Relaxed crystal structures

Ti3W (P21/m), relaxed in r2SCAN:
{"group": "P2_1/m", "cell": {"a": 6.652, "b": 3.165, "c": 7.103, "beta": 115.94}, "sites": [["Ti", "2e", 0.0213, 0.25, 0.3516], ["Ti", "2e", 0.5862, 0.25, 0.3794], ["Ti", "2e", 0.7994, 0.25, 0.8746], ["W", "2e", 0.3278, 0.25, 0.8862]]}

Ti4WC5 (R-3m), relaxed in r2SCAN:
{"group": "R-3m", "cell": {"a": 3.058, "c": 37.647}, "sites": [["Ti", "6c", 0, 0, 0.1997], ["Ti", "6c", 0, 0, 0.4007], ["W", "3a", 0, 0, 0], ["C", "3b", 0, 0, 0.5], ["C", "6c", 0, 0, 0.0999], ["C", "6c", 0, 0, 0.3]]}

Ti2WIn (P4/mmm), relaxed in r2SCAN:
{"group": "P4/mmm", "cell": {"a": 3.292, "c": 6.422}, "sites": [["Ti", "2g", 0, 0, 0.2212], ["W", "1c", 0.5, 0.5, 0], ["In", "1d", 0.5, 0.5, 0.5]]}

Ti2WIn (Fm-3m), relaxed in r2SCAN:
{"group": "Fm-3m", "cell": {"a": 6.492}, "sites": [["Ti", "8c", 0.25, 0.25, 0.25], ["W", "4a", 0, 0, 0], ["In", "4b", 0.5, 0.5, 0.5]]}

ScTi2W (P4/mmm), no spin, relaxed in r2SCAN:
{"group": "P4/mmm", "cell": {"a": 3.281, "c": 6.869}, "sites": [["Ti", "2g", 0, 0, 0.2023], ["W", "1c", 0.5, 0.5, 0], ["Sc", "1d", 0.5, 0.5, 0.5]]}

Ti2WPd (P4/mmm), relaxed in r2SCAN:
{"group": "P4/mmm", "cell": {"a": 3.164, "c": 6.275}, "sites": [["Ti", "2g", 0, 0, 0.2403], ["W", "1c", 0.5, 0.5, 0], ["Pd", "1d", 0.5, 0.5, 0.5]]}

Ti2WPd (Fm-3m), relaxed in r2SCAN:
{"group": "Fm-3m", "cell": {"a": 6.279}, "sites": [["Ti", "8c", 0.25, 0.25, 0.25], ["W", "4a", 0, 0, 0], ["Pd", "4b", 0.5, 0.5, 0.5]]}

Ti4WIr3 (I4/mmm), relaxed in r2SCAN:
{"group": "I4/mmm", "cell": {"a": 4.414, "c": 12.306}, "sites": [["Ti", "8g", 0, 0.5, 0.1243], ["W", "2a", 0, 0, 0], ["Ir", "2b", 0, 0, 0.5], ["Ir", "4e", 0, 0, 0.2524]]}

Ti4WIr3 (Im-3m), relaxed in r2SCAN:
{"group": "Im-3m", "cell": {"a": 6.213}, "sites": [["Ti", "8c", 0.25, 0.25, 0.25], ["W", "2a", 0, 0, 0], ["Ir", "6b", 0, 0.5, 0.5]]}

Ti4WIr3 (Im-3m), relaxed in PBEsol:
{"group": "Im-3m", "cell": {"a": 6.174}, "sites": [["Ti", "8c", 0.25, 0.25, 0.25], ["W", "2a", 0, 0, 0], ["Ir", "6b", 0, 0.5, 0.5]]}
